Relaxed surfaces of AgAsSe3F6 (C2/m)

Miller indices refer to the conventional cell with roughly a = 9.3 Å, b = 15.5 Å, c = 5.3 Å, beta = 92.4°. A slab's termination, or an adsorbate's site, needn't be the most stable one. Unless it was free, the lattice is the bulk crystal's, which may come from another functional.

A (010) slab with H added as an adsorbate (2 Ag, 2 As, 12 F, 1 H and 6 Se atoms, net moment 1 μB), relaxed in r2SCAN+rVV10 with the first 13 atoms held:
23
Lattice="5.2283 0 0 0.4153 9.1871 0 0 0 22.211" pbc="T T F"
F 0.636 1.074 6.037
F 5.008 8.113 6.037
As 0 0 7.204
F 3.739 0.895 7.302
F 1.905 8.293 7.302
Se 2.279 3.556 8.035
Se 3.365 5.632 8.035
F 0.631 1.057 8.492
F 5.013 8.13 8.492
Ag 2.614 0 9.855
Se 3.414 2.528 9.855
Ag 0.208 4.594 9.855
Se 2.23 6.659 9.855
H 3.165 6.167 10.901
F 4.957 7.893 11.185
F 0.617 0.792 11.292
Se 2.604 3.376 11.945
Se 4.282 4.79 12.426
F 1.86 7.918 12.358
F 3.73 0.592 12.494
As 5.621 8.857 12.514
F 4.984 7.726 13.634
F 0.652 0.651 13.739

A (010) slab (2 Ag, 2 As, 12 F and 6 Se atoms), relaxed in r2SCAN+rVV10 with the first 13 atoms held:
22
Lattice="5.2283 0 0 0.4153 9.1871 0 0 0 22.211" pbc="T T F"
F 0.636 1.074 6.037
F 5.008 8.113 6.037
As 0 0 7.204
F 3.739 0.895 7.302
F 1.905 8.293 7.302
Se 2.279 3.556 8.035
Se 3.365 5.632 8.035
F 0.631 1.057 8.492
F 5.013 8.13 8.492
Ag 2.614 0 9.855
Se 3.414 2.528 9.855
Ag 0.208 4.594 9.855
Se 2.23 6.659 9.855
F 0.635 1.063 11.2
F 5.006 8.145 11.242
Se 2.27 3.551 11.671
Se 3.354 5.629 11.678
F 3.745 0.937 12.392
F 1.901 8.32 12.429
As 0.001 0.036 12.509
F 0.641 1.136 13.652
F 5.003 8.181 13.7

A (010) slab (2 Ag, 2 As, 12 F and 6 Se atoms), relaxed in HSE06+D4 with the first 13 atoms held:
22
Lattice="5.2283 0 0 0.4153 9.1871 0 0 0 22.211" pbc="T T F"
F 0.636 1.074 6.037
F 5.008 8.113 6.037
As 0 0 7.204
F 3.739 0.895 7.302
F 1.905 8.293 7.302
Se 2.279 3.556 8.035
Se 3.365 5.632 8.035
F 0.631 1.057 8.492
F 5.013 8.13 8.492
Ag 2.614 0 9.855
Se 3.414 2.528 9.855
Ag 0.208 4.594 9.855
Se 2.23 6.659 9.855
F 0.64 1.042 11.294
F 5.004 8.146 11.294
Se 2.282 3.559 11.649
Se 3.362 5.628 11.649
F 3.763 0.918 12.482
F 1.881 8.269 12.482
As 0 0 12.578
F 0.653 1.06 13.743
F 4.991 8.127 13.743

A (010) slab with H added as an adsorbate (2 Ag, 2 As, 12 F, 1 H and 6 Se atoms, net moment 1 μB), relaxed in HSE06+D4 with the first 13 atoms held:
23
Lattice="5.2283 0 0 0.4153 9.1871 0 0 0 22.211" pbc="T T F"
F 0.636 1.074 6.037
F 5.008 8.113 6.037
As 0 0 7.204
F 3.739 0.895 7.302
F 1.905 8.293 7.302
Se 2.279 3.556 8.035
Se 3.365 5.632 8.035
F 0.631 1.057 8.492
F 5.013 8.13 8.492
Ag 2.614 0 9.855
Se 3.414 2.528 9.855
Ag 0.208 4.594 9.855
Se 2.23 6.659 9.855
H 2.481 3.005 10.894
F 0.709 1.218 11.277
F 5.001 8.372 11.427
Se 3.049 5.845 11.926
F 3.79 1.298 12.387
Se 1.393 4.426 12.427
As 5.22 0.329 12.62
F 1.841 8.557 12.688
F 0.626 1.49 13.705
F 4.896 8.615 13.864

A (010) slab (2 Ag, 2 As, 12 F and 6 Se atoms), relaxed in RPBE:
22
Lattice="5.2283 0 0 0.4153 9.1871 0 0 0 22.4022" pbc="T T F"
F 0.73 1.053 6.922
F 4.914 8.134 6.922
As 0 0 8.107
F 3.789 1.022 8.201
F 1.855 8.165 8.201
Se 2.27 3.551 9.332
Se 3.374 5.636 9.332
F 0.708 1.025 9.458
F 4.936 8.162 9.458
Ag 2.614 0 11.201
Se 3.403 2.519 11.201
Ag 0.208 4.594 11.201
Se 2.24 6.668 11.201
F 0.708 1.025 12.944
F 4.936 8.162 12.944
Se 2.27 3.551 13.071
Se 3.374 5.636 13.071
F 3.789 1.022 14.201
F 1.855 8.165 14.201
As 0 0 14.295
F 0.73 1.053 15.48
F 4.914 8.134 15.48

A (010) slab (4 Ag, 4 As, 24 F and 12 Se atoms), relaxed in r2SCAN+rVV10:
44
Lattice="5.2283 0 0 0.4153 9.1871 0 0 0 29.8543" pbc="T T F"
F 0.617 1.087 7.295
F 5.026 8.1 7.295
As 0 0 8.458
F 3.722 0.866 8.555
F 1.922 8.321 8.555
Se 2.281 3.565 9.281
Se 3.363 5.622 9.281
F 0.606 1.065 9.753
F 5.038 8.122 9.753
Ag 2.614 0 10.974
Se 3.389 2.528 11.119
Se 2.254 6.659 11.119
Ag 0.208 4.594 11.338
F 0.661 1.044 12.553
F 4.982 8.143 12.553
Se 2.239 3.566 12.918
Se 3.405 5.621 12.918
As 0 0 13.802
F 3.766 0.934 13.758
F 1.878 8.253 13.758
F 4.767 3.572 14.824
F 0.876 5.615 14.824
F 0.669 1.021 15.03
F 4.975 8.166 15.03
F 1.67 3.66 16.097
As 0.208 4.594 16.052
F 3.974 5.527 16.097
Se 3.197 1.028 16.936
Se 2.446 8.16 16.936
F 4.775 3.549 17.301
F 0.869 5.638 17.301
Ag 0 0 18.516
Se 2.047 2.065 18.735
Se 3.597 7.122 18.735
Ag 2.822 4.594 18.88
F 4.83 3.529 20.101
F 0.814 5.659 20.101
Se 3.155 1.029 20.573
Se 2.489 8.158 20.573
F 1.714 3.727 21.299
F 3.93 5.46 21.299
As 0.208 4.594 21.396
F 4.819 3.507 22.56
F 0.825 5.68 22.56

A (010) slab with CO added as an adsorbate (8 Ag, 8 As, 1 C, 48 F, 1 O and 24 Se atoms), relaxed in r2SCAN+rVV10 with the first 44 atoms held:
90
Lattice="-4.813 9.1871 0 -10.4567 0 0 0 0 29.8543" pbc="T T F"
F -9.839 1.087 6.045
F -4.611 1.087 6.045
F -10.659 8.1 6.045
F -5.43 8.1 6.045
As -5.228 0 7.208
As 0 0 7.208
F -6.735 0.866 7.305
F -1.506 0.866 7.305
F -13.763 8.321 7.305
F -8.535 8.321 7.305
Se -8.176 3.565 8.031
Se -2.947 3.565 8.031
Se -12.322 5.622 8.031
Se -7.094 5.622 8.031
F -9.851 1.065 8.503
F -4.622 1.065 8.503
F -10.647 8.122 8.503
F -5.419 8.122 8.503
Ag -7.843 0 9.724
Ag -2.614 0 9.724
Se -7.067 2.528 9.869
Se -1.839 2.528 9.869
Se -13.431 6.659 9.869
Se -8.202 6.659 9.869
Ag -10.249 4.594 10.088
Ag -5.021 4.594 10.088
F -9.795 1.044 11.303
F -4.567 1.044 11.303
F -10.703 8.143 11.303
F -5.474 8.143 11.303
Se -8.218 3.566 11.668
Se -2.99 3.566 11.668
Se -12.28 5.621 11.668
Se -7.052 5.621 11.668
F -6.691 0.934 12.508
F -1.462 0.934 12.508
F -13.807 8.253 12.508
F -8.579 8.253 12.508
As -5.228 0 12.552
As 0 0 12.552
F -10.918 3.572 13.574
F -5.689 3.572 13.574
F -9.58 5.615 13.574
F -4.352 5.615 13.574
F -9.787 1.02 13.781
F -4.561 1.022 13.78
F -10.709 8.166 13.78
F -5.483 8.166 13.78
F -8.783 3.659 14.843
F -3.556 3.664 14.844
As -10.246 4.591 14.802
As -5.02 4.594 14.801
F -6.484 5.525 14.847
F -11.709 5.524 14.85
Se -7.239 1.027 15.689
Se -2.048 1.022 15.675
Se -13.229 8.169 15.683
Se -8.022 8.154 15.697
F -10.906 3.543 16.048
F -4.36 5.641 16.048
F -5.676 3.55 16.053
F -9.586 5.632 16.055
Ag -10.453 0.034 17.271
Ag -10.039 9.168 17.33
Se -8.392 2.074 17.481
Se -3.188 2.063 17.479
Se -12.1 7.12 17.489
Se -6.843 7.12 17.478
Ag -7.622 4.596 17.639
Ag -2.416 4.591 17.601
F -10.861 3.551 18.843
F -5.615 3.502 18.872
F -4.431 5.649 18.851
F -9.608 5.657 18.886
Se -7.31 1.013 19.322
Se -2.013 1.043 19.289
Se -13.25 8.162 19.301
Se -7.907 8.168 19.335
F -8.768 3.689 20.077
F -3.5 3.738 20.06
F -6.537 5.428 20.059
F -11.742 5.486 20.05
As -10.255 4.59 20.155
As -5.017 4.584 20.155
F -10.912 3.499 21.299
F -5.615 3.501 21.332
F -9.636 5.645 21.347
F -4.412 5.691 21.309
C -10.215 0.47 21.644
O -9.986 0.736 22.712

A (010) slab (8 Ag, 8 As, 48 F and 24 Se atoms), relaxed in r2SCAN+rVV10 with the first 44 atoms held:
88
Lattice="-4.813 9.1871 0 -10.4567 0 0 0 0 29.8543" pbc="T T F"
F -9.839 1.087 6.045
F -4.611 1.087 6.045
F -10.659 8.1 6.045
F -5.43 8.1 6.045
As -5.228 0 7.208
As 0 0 7.208
F -6.735 0.866 7.305
F -1.506 0.866 7.305
F -13.763 8.321 7.305
F -8.535 8.321 7.305
Se -8.176 3.565 8.031
Se -2.947 3.565 8.031
Se -12.322 5.622 8.031
Se -7.094 5.622 8.031
F -9.851 1.065 8.503
F -4.622 1.065 8.503
F -10.647 8.122 8.503
F -5.419 8.122 8.503
Ag -7.843 0 9.724
Ag -2.614 0 9.724
Se -7.067 2.528 9.869
Se -1.839 2.528 9.869
Se -13.431 6.659 9.869
Se -8.202 6.659 9.869
Ag -10.249 4.594 10.088
Ag -5.021 4.594 10.088
F -9.795 1.044 11.303
F -4.567 1.044 11.303
F -10.703 8.143 11.303
F -5.474 8.143 11.303
Se -8.218 3.566 11.668
Se -2.99 3.566 11.668
Se -12.28 5.621 11.668
Se -7.052 5.621 11.668
F -6.691 0.934 12.508
F -1.462 0.934 12.508
F -13.807 8.253 12.508
F -8.579 8.253 12.508
As -5.228 0 12.552
As 0 0 12.552
F -10.918 3.572 13.574
F -5.689 3.572 13.574
F -9.58 5.615 13.574
F -4.352 5.615 13.574
F -9.788 1.021 13.781
F -4.56 1.021 13.78
F -10.71 8.167 13.781
F -5.481 8.167 13.781
F -3.554 3.661 14.843
As -10.257 4.598 14.802
As -5.018 4.592 14.802
F -11.72 5.53 14.833
F -6.482 5.524 14.849
F -8.793 3.666 14.859
Se -7.236 1.036 15.686
Se -2.023 1.035 15.687
Se -13.219 8.174 15.679
Se -8 8.169 15.682
F -10.924 3.558 16.05
F -5.675 3.545 16.05
F -9.604 5.648 16.05
F -4.357 5.636 16.051
Ag -10.445 0.012 17.28
Ag -10.028 9.183 17.32
Se -8.393 2.073 17.481
Se -3.169 2.07 17.489
Se -12.081 7.126 17.48
Se -6.848 7.124 17.475
Ag -12.862 4.601 17.637
Ag -7.633 4.604 17.622
F -10.839 3.541 18.843
F -5.632 3.529 18.855
F -9.631 5.673 18.855
F -4.412 5.655 18.852
Se -7.288 1.031 19.321
Se -2.047 1.03 19.319
Se -13.196 8.165 19.314
Se -7.951 8.162 19.317
F -3.516 3.719 20.043
F -11.749 5.467 20.038
F -8.733 3.738 20.05
As -10.241 4.603 20.143
As -5.018 4.592 20.148
F -6.521 5.465 20.057
F -10.863 3.514 21.302
F -5.636 3.506 21.312
F -9.631 5.689 21.311
F -4.391 5.675 21.31

A (010) slab (8 Ag, 8 As, 48 F and 24 Se atoms), relaxed in HSE06+D4 with the first 44 atoms held:
88
Lattice="-4.813 9.1871 0 -10.4567 0 0 0 0 29.8543" pbc="T T F"
F -9.839 1.087 6.045
F -4.611 1.087 6.045
F -10.659 8.1 6.045
F -5.43 8.1 6.045
As -5.228 0 7.208
As 0 0 7.208
F -6.735 0.866 7.305
F -1.506 0.866 7.305
F -13.763 8.321 7.305
F -8.535 8.321 7.305
Se -8.176 3.565 8.031
Se -2.947 3.565 8.031
Se -12.322 5.622 8.031
Se -7.094 5.622 8.031
F -9.851 1.065 8.503
F -4.622 1.065 8.503
F -10.647 8.122 8.503
F -5.419 8.122 8.503
Ag -7.843 0 9.724
Ag -2.614 0 9.724
Se -7.067 2.528 9.869
Se -1.839 2.528 9.869
Se -13.431 6.659 9.869
Se -8.202 6.659 9.869
Ag -10.249 4.594 10.088
Ag -5.021 4.594 10.088
F -9.795 1.044 11.303
F -4.567 1.044 11.303
F -10.703 8.143 11.303
F -5.474 8.143 11.303
Se -8.218 3.566 11.668
Se -2.99 3.566 11.668
Se -12.28 5.621 11.668
Se -7.052 5.621 11.668
F -6.691 0.934 12.508
F -1.462 0.934 12.508
F -13.807 8.253 12.508
F -8.579 8.253 12.508
As -5.228 0 12.552
As 0 0 12.552
F -10.918 3.572 13.574
F -5.689 3.572 13.574
F -9.58 5.615 13.574
F -4.352 5.615 13.574
F -9.788 1.013 13.773
F -4.56 1.013 13.773
F -10.71 8.175 13.773
F -5.482 8.175 13.773
F -8.795 3.664 14.84
F -3.567 3.664 14.84
As -10.249 4.594 14.793
As -5.021 4.594 14.793
F -11.703 5.523 14.84
F -6.474 5.523 14.84
Se -7.272 1.023 15.762
Se -2.043 1.023 15.762
Se -13.226 8.164 15.762
Se -7.998 8.164 15.762
F -10.903 3.556 16.043
F -5.675 3.556 16.043
F -9.595 5.631 16.043
F -4.366 5.631 16.043
Ag -5.228 0 17.366
Ag 0 0 17.366
Se -8.409 2.044 17.555
Se -3.181 2.044 17.555
Se -12.089 7.143 17.555
Se -6.861 7.143 17.555
Ag -7.635 4.594 17.659
Ag -2.407 4.594 17.659
F -10.867 3.544 18.974
F -5.639 3.544 18.974
F -9.631 5.643 18.974
F -4.403 5.643 18.974
Se -7.301 1.026 19.375
Se -2.073 1.026 19.375
Se -13.197 8.161 19.375
Se -7.968 8.161 19.375
F -8.766 3.704 20.17
F -3.538 3.704 20.17
F -11.732 5.483 20.17
F -6.503 5.483 20.17
As -10.249 4.594 20.265
As -5.021 4.594 20.265
F -10.882 3.519 21.426
F -5.654 3.519 21.426
F -9.616 5.668 21.426
F -4.388 5.668 21.426

A (010) slab with CO added as an adsorbate (8 Ag, 8 As, 1 C, 48 F, 1 O and 24 Se atoms), relaxed in HSE06+D4 with the first 44 atoms held:
90
Lattice="-4.813 9.1871 0 -10.4567 0 0 0 0 29.8543" pbc="T T F"
F -9.839 1.087 6.045
F -4.611 1.087 6.045
F -10.659 8.1 6.045
F -5.43 8.1 6.045
As -5.228 0 7.208
As 0 0 7.208
F -6.735 0.866 7.305
F -1.506 0.866 7.305
F -13.763 8.321 7.305
F -8.535 8.321 7.305
Se -8.176 3.565 8.031
Se -2.947 3.565 8.031
Se -12.322 5.622 8.031
Se -7.094 5.622 8.031
F -9.851 1.065 8.503
F -4.622 1.065 8.503
F -10.647 8.122 8.503
F -5.419 8.122 8.503
Ag -7.843 0 9.724
Ag -2.614 0 9.724
Se -7.067 2.528 9.869
Se -1.839 2.528 9.869
Se -13.431 6.659 9.869
Se -8.202 6.659 9.869
Ag -10.249 4.594 10.088
Ag -5.021 4.594 10.088
F -9.795 1.044 11.303
F -4.567 1.044 11.303
F -10.703 8.143 11.303
F -5.474 8.143 11.303
Se -8.218 3.566 11.668
Se -2.99 3.566 11.668
Se -12.28 5.621 11.668
Se -7.052 5.621 11.668
F -6.691 0.934 12.508
F -1.462 0.934 12.508
F -13.807 8.253 12.508
F -8.579 8.253 12.508
As -5.228 0 12.552
As 0 0 12.552
F -10.918 3.572 13.574
F -5.689 3.572 13.574
F -9.58 5.615 13.574
F -4.352 5.615 13.574
F -9.788 1.012 13.774
F -4.561 1.013 13.774
F -10.709 8.174 13.774
F -5.482 8.175 13.774
F -8.793 3.664 14.837
F -3.566 3.667 14.838
As -10.247 4.592 14.793
As -5.021 4.594 14.792
F -11.702 5.52 14.841
F -6.475 5.521 14.84
Se -2.059 1.019 15.744
Se -13.217 8.171 15.743
Se -7.252 1.022 15.755
Se -8.012 8.16 15.759
F -10.899 3.55 16.039
F -5.671 3.555 16.042
F -9.594 5.629 16.042
F -4.368 5.635 16.038
Ag -10.455 0.016 17.348
Ag -10.043 9.168 17.402
Se -8.398 2.048 17.54
Se -3.183 2.042 17.543
Se -12.102 7.142 17.546
Se -6.853 7.141 17.539
Ag -2.408 4.591 17.629
Ag -7.626 4.593 17.658
F -5.639 3.524 18.993
F -10.867 3.555 18.968
F -9.609 5.644 18.988
F -4.418 5.633 18.963
Se -2.03 1.032 19.341
Se -13.252 8.161 19.342
Se -7.322 1.01 19.367
Se -7.928 8.167 19.374
F -8.777 3.686 20.183
F -3.532 3.712 20.172
F -11.721 5.498 20.167
F -6.508 5.47 20.175
As -10.249 4.594 20.265
As -5.019 4.591 20.265
F -10.901 3.52 21.419
F -5.636 3.529 21.446
F -9.614 5.653 21.44
F -4.386 5.684 21.413
C -10.209 0.223 21.76
O -10.243 0.398 22.865

A (100) slab (6 Ag, 6 As, 36 F and 18 Se atoms), relaxed in r2SCAN+rVV10:
66
Lattice="5.2283 0 0 0 15.2866 0 0 0 27.719" pbc="T T F"
Se 2.112 0 7.249
F 0.359 3.914 7.896
F 0.359 11.373 7.896
Se 3.145 1.825 8.333
F 3.8 5.59 8.318
F 0.918 6.3 8.268
F 0.918 8.987 8.268
F 3.8 9.697 8.318
Se 3.145 13.461 8.333
As 0.032 5.077 9.131
As 0.032 10.209 9.131
Ag 2.773 7.643 9.33
Ag 5.218 0 9.377
F 4.377 3.867 10.014
F 1.485 4.66 9.983
F 1.485 10.627 9.983
F 4.377 11.419 10.014
Se 1.989 1.837 10.375
F 4.885 6.241 10.399
F 4.885 9.046 10.399
Se 1.989 13.449 10.375
Se 3.121 0 11.361
Se 1.893 7.643 11.789
F 0.391 1.417 12.788
F 0.399 3.892 12.789
Se 3.004 5.829 12.847
Se 3.004 9.458 12.847
F 0.399 11.394 12.789
F 0.391 13.869 12.788
F 3.512 2.63 13.006
F 3.512 12.656 13.006
Ag 2.407 0 13.86
As 5.021 2.681 13.86
Ag 5.021 7.643 13.86
As 5.021 12.605 13.86
F 1.301 2.63 14.713
F 1.301 12.656 14.713
F 4.422 1.417 14.931
F 4.414 3.892 14.93
Se 1.809 5.829 14.872
Se 1.809 9.458 14.872
F 4.414 11.394 14.93
F 4.422 13.869 14.931
Se 2.92 7.643 15.93
Se 1.692 0 16.358
Se 2.825 1.837 17.344
F 5.157 6.241 17.32
F 5.157 9.046 17.32
Se 2.825 13.449 17.344
F 0.436 3.867 17.705
F 3.328 4.66 17.736
F 3.328 10.627 17.736
F 0.436 11.419 17.705
Ag 4.823 0 18.342
Ag 2.04 7.643 18.389
As 4.781 5.077 18.588
As 4.781 10.209 18.588
Se 1.668 1.825 19.386
F 1.013 5.59 19.401
F 1.013 9.697 19.401
Se 1.668 13.461 19.386
F 3.895 6.3 19.451
F 3.895 8.987 19.451
F 4.454 3.914 19.823
F 4.454 11.373 19.823
Se 2.701 0 20.47

A (131) slab (8 Ag, 8 As, 48 F and 24 Se atoms), relaxed in r2SCAN+rVV10 with the first 35 atoms held:
88
Lattice="10.2337 0 0 -1.3549 10.6966 0 0 0 28.7078" pbc="T T F"
F 1.438 6.997 12.076
F 5.174 3.415 12.187
F 3.664 6.046 12.531
F 3.38 8.473 12.558
F 7.368 2.449 12.707
F 7.047 4.894 12.695
Se 8.784 7.811 12.916
Se 6.083 10.144 12.936
Se 6.406 7.823 12.968
As 2.61 7.144 13.348
Ag 0 0 13.438
Ag -0.677 5.348 13.438
As 6.269 3.553 13.528
Se 2.795 0.552 13.94
Se 2.473 2.873 13.908
Se 0.094 2.885 13.96
F 1.831 5.803 14.182
F 1.511 8.248 14.169
F 5.499 2.223 14.318
F 5.215 4.651 14.345
F 3.704 7.282 14.689
F 7.441 3.7 14.8
F 4.003 10.08 15.43
F 7.739 6.499 15.541
F 7.3 0.86 15.912
F 6.229 9.129 15.885
F -0.621 7.977 16.048
F -0.301 5.533 16.061
Se 0.092 0.21 16.322
Se 2.471 0.198 16.27
Se -0.23 2.531 16.29
As 5.175 10.227 16.702
Ag 2.565 3.083 16.792
Ag 1.888 8.432 16.792
As 8.834 6.636 16.882
Se 3.901 7.419 7.203
Se 7.013 5.394 7.634
Se 6.201 7.585 7.633
F 8.89 3.299 8.831
F 2.613 0.085 8.921
F 0.23 5.224 8.919
F 1.071 2.914 9.092
F 4.62 1.495 9.237
Se 3.781 4.43 9.294
Se 3.203 6.709 9.334
F 3.395 9.757 9.612
Se 6.08 4.709 9.705
As -0.09 3.862 9.926
As 3.723 0.337 10.214
Ag 6.887 2.244 10.225
Se 8.719 10.357 10.427
Ag 5.59 7.507 10.474
Se 9.074 8.055 10.575
Se 6.342 10.456 10.591
F 8.927 4.81 10.78
F 2.757 1.614 10.871
F 9.736 2.505 10.972
F 1.077 4.377 11.102
F 1.496 9.898 11.203
F 4.889 0.597 11.497
Se 4.956 5.982 17.114
Se 2.571 5.896 17.309
Se 5.386 3.692 17.354
F 5.428 0.633 17.509
F 4.36 8.862 17.486
F 8.082 5.301 17.665
F 7.777 7.735 17.686
F -0.212 6.805 18.138
F 6.233 10.325 18.067
F 8.253 2.306 18.631
F -0.099 3.844 19.055
F 0.209 1.444 19.342
F 2.057 8.593 19.377
Ag 4.691 7.235 19.519
F 3.636 0.31 19.593
Se 5.251 3.537 19.71
Se 2.377 5.687 19.688
Ag 6.277 1.173 19.884
Se 2.895 3.418 19.93
As 9.335 2.612 19.994
F 4.203 9.538 20.122
F 8.182 3.759 20.587
As 2.484 9.677 20.706
F 8.49 1.333 20.859
F 0.873 9.771 21.227
F 0.143 2.899 21.329
F 2.824 8.292 21.679
F 4.427 0.076 21.895

A (111) slab (6 Ag, 6 As, 36 F and 18 Se atoms), relaxed in r2SCAN+rVV10 with the first 26 atoms held:
66
Lattice="8.9198 0 0 4.0573 9.6234 0 0 0 27.759" pbc="T T F"
F 8.249 7.236 11.477
Ag 0 0 11.741
Ag 6.489 4.812 11.741
F 4.728 2.388 12.005
Se 7.807 2.632 12.407
F 10.321 6.912 12.77
F 9.228 9.098 12.804
F 3.738 4.956 12.95
As 8.728 7.476 13.129
Se 2.024 1.243 13.394
Se 9.876 3.329 13.353
F 8.209 5.833 13.488
F 7.093 8.031 13.472
F 5.763 4.597 14.287
F 4.647 6.795 14.271
Se 6.775 1.762 14.365
Se 11.899 9.299 14.406
As 4.128 5.152 14.63
F 9.117 7.672 14.809
F 3.628 3.53 14.955
F 2.535 5.716 14.989
Se 0.991 0.373 15.353
F 4.07 0.617 15.754
Ag 8.798 3.005 16.018
Ag 6.367 7.816 16.018
F 4.606 5.392 16.282
F 8.377 4.162 7.096
Ag 2.975 6.306 7.851
F 10.638 4.209 8.088
F 9.257 6.211 8.144
Se 11.809 9.078 8.132
As 8.997 4.542 8.648
Se 1.049 0.094 8.685
F 3.825 1.929 8.68
Se 6.18 7.669 8.896
F 8.803 2.904 9.175
F 7.398 4.957 9.218
F 5.859 1.535 10.024
F 4.814 3.778 9.993
F 9.62 4.955 10.221
As 4.251 2.144 10.337
Se 11 8.429 10.258
Se 3.151 6.319 10.499
F 3.685 0.544 10.708
F 2.675 2.774 10.702
Se 5.33 7.07 11.026
Se 7.595 5.61 16.717
F 5.277 2.428 16.937
F 5.84 0.103 17.437
As 4.391 1.025 17.405
F 2.878 1.933 17.374
Se 9.572 6.516 17.607
Se 10.76 4.53 17.753
F 12.068 7.656 17.852
F 7.523 9.248 17.929
F 0.446 0.035 18.196
F 5.507 7.435 18.433
Se 6.564 4.765 18.687
Se 7.762 2.786 18.8
F 4.541 1.468 19.093
As 4.121 8.217 19.164
Ag 1.994 1.339 19.689
Se 9.814 3.609 19.741
F 11.734 9.068 19.875
F 3.82 6.818 20.107
F 5.222 8.864 20.394

A (021) slab (12 Ag, 12 As, 72 F and 36 Se atoms), relaxed in r2SCAN+rVV10 with the first 46 atoms held:
132
Lattice="10.2337 0 0 2.3937 16.6383 0 0 0 27.337" pbc="T T F"
Ag 2.565 1.47 11.512
Ag 8.879 9.789 11.512
F 7.739 5.099 11.744
F 3.819 13.418 11.744
F 9.933 4.006 11.83
F 6.013 12.325 11.83
Se 5.36 1.773 12.194
Se 11.674 10.092 12.194
F 9.612 6.248 12.805
F 5.692 14.567 12.805
As 8.834 4.685 13.027
As 4.914 13.004 13.027
F 7.923 0.102 13.087
Se 5.038 3.91 13.101
F 6.229 7.368 13.12
F 4.003 8.422 13.087
Se 11.352 12.229 13.101
F 2.309 15.687 13.12
F 8.064 3.15 13.214
Se 2.659 3.9 13.153
F 4.144 11.469 13.214
Se 8.973 12.219 13.153
Ag 1.888 6.364 13.668
Ag 8.201 14.683 13.668
F 9.865 1.259 14.123
F 5.945 9.579 14.123
Se 2.657 0.499 14.236
Se 5.036 0.509 14.184
F 7.78 5.36 14.217
Se 8.971 8.818 14.236
Se 11.349 8.829 14.184
F 3.86 13.679 14.217
F 10.006 4.307 14.25
As 5.175 8.044 14.31
F 6.086 12.626 14.25
As 11.488 16.363 14.31
F 4.396 6.48 14.532
F 10.71 14.799 14.532
Se 2.335 2.636 15.143
Se 8.648 10.955 15.143
F 7.996 0.403 15.507
F 4.076 8.722 15.507
F 6.269 7.629 15.593
F 2.349 15.948 15.593
Ag 5.13 2.939 15.825
Ag 11.444 11.259 15.825
F 5.514 3.43 7.011
F 7.021 1.551 7.519
F 7.92 3.839 7.496
F 3.437 11.099 7.522
F 11.423 12.118 7.455
Se 2.79 0.32 7.79
Se 9.175 8.603 7.894
Ag 8.811 0.153 8.154
As 6.57 3.079 8.307
F 3.068 13.311 8.53
Se 2.478 2.463 8.654
F 1.4 6.59 8.686
Se 8.777 10.739 8.726
Se 6.389 10.763 8.711
As 2.317 11.708 8.687
F 10.012 14.515 8.742
F 7.676 15.237 8.744
Se 10.354 2.483 8.878
F 3.624 5.541 8.939
F 1.591 10.154 8.914
F 6.225 4.559 9.119
F 5.293 2.261 9.162
Ag 5.476 13.105 9.449
Ag 9.468 4.933 9.48
F 7.656 2.651 9.623
F 3.324 7.908 9.595
Se 4.897 15.688 9.752
Se 6.328 7.374 9.877
Se 8.701 7.374 9.857
F 3.494 11.352 9.943
F 11.496 12.359 9.911
F 9.407 16.579 9.91
As 2.562 6.417 9.969
As 8.857 14.924 9.974
Se 2.52 15.697 10.028
F 8.288 13.282 10.089
F 1.769 4.893 10.399
Se 6.059 9.515 10.72
Se 10.149 1.234 10.919
F 1.442 7.238 11.056
F 10.007 14.593 11.227
F 7.685 15.406 11.187
F 3.625 6.175 11.333
F 10.384 6.554 16.004
F 6.396 14.773 16.11
F 8.718 13.961 16.15
F 2.333 5.49 16.281
Se 3.86 11.494 16.418
Se 7.949 3.214 16.617
F 2.006 7.835 16.938
F 8.114 16.084 17.248
Se 3.649 13.67 17.309
F 2.513 0.369 17.426
F 0.281 1.376 17.394
As 1.213 6.312 17.368
F 6.996 12.787 17.427
As 7.545 14.443 17.363
Se 5.308 5.354 17.48
Se 7.681 5.355 17.46
Se 11.505 13.678 17.585
F 10.685 4.82 17.742
F 6.353 10.077 17.714
Ag 4.541 7.795 17.857
Ag 10.927 16.262 17.888
F 7.784 8.169 18.218
F 8.715 10.468 18.175
F 2.184 2.574 18.423
F 10.384 7.187 18.398
Se 3.655 10.245 18.459
Se 5.231 1.989 18.611
Se 7.62 1.965 18.626
F 8.726 14.13 18.593
F 6.39 14.851 18.595
As 1.458 1.021 18.65
F 2.375 6.138 18.651
Se 11.531 10.265 18.683
F 3.101 16.055 18.807
As 7.439 9.649 19.03
Ag 5.198 12.575 19.183
Se 4.834 4.125 19.443
Se 11.219 12.408 19.547
F 0.338 1.629 19.815
F 6.089 8.889 19.841
F 6.988 11.177 19.818
F 2.586 0.61 19.882
F 8.495 9.299 20.326
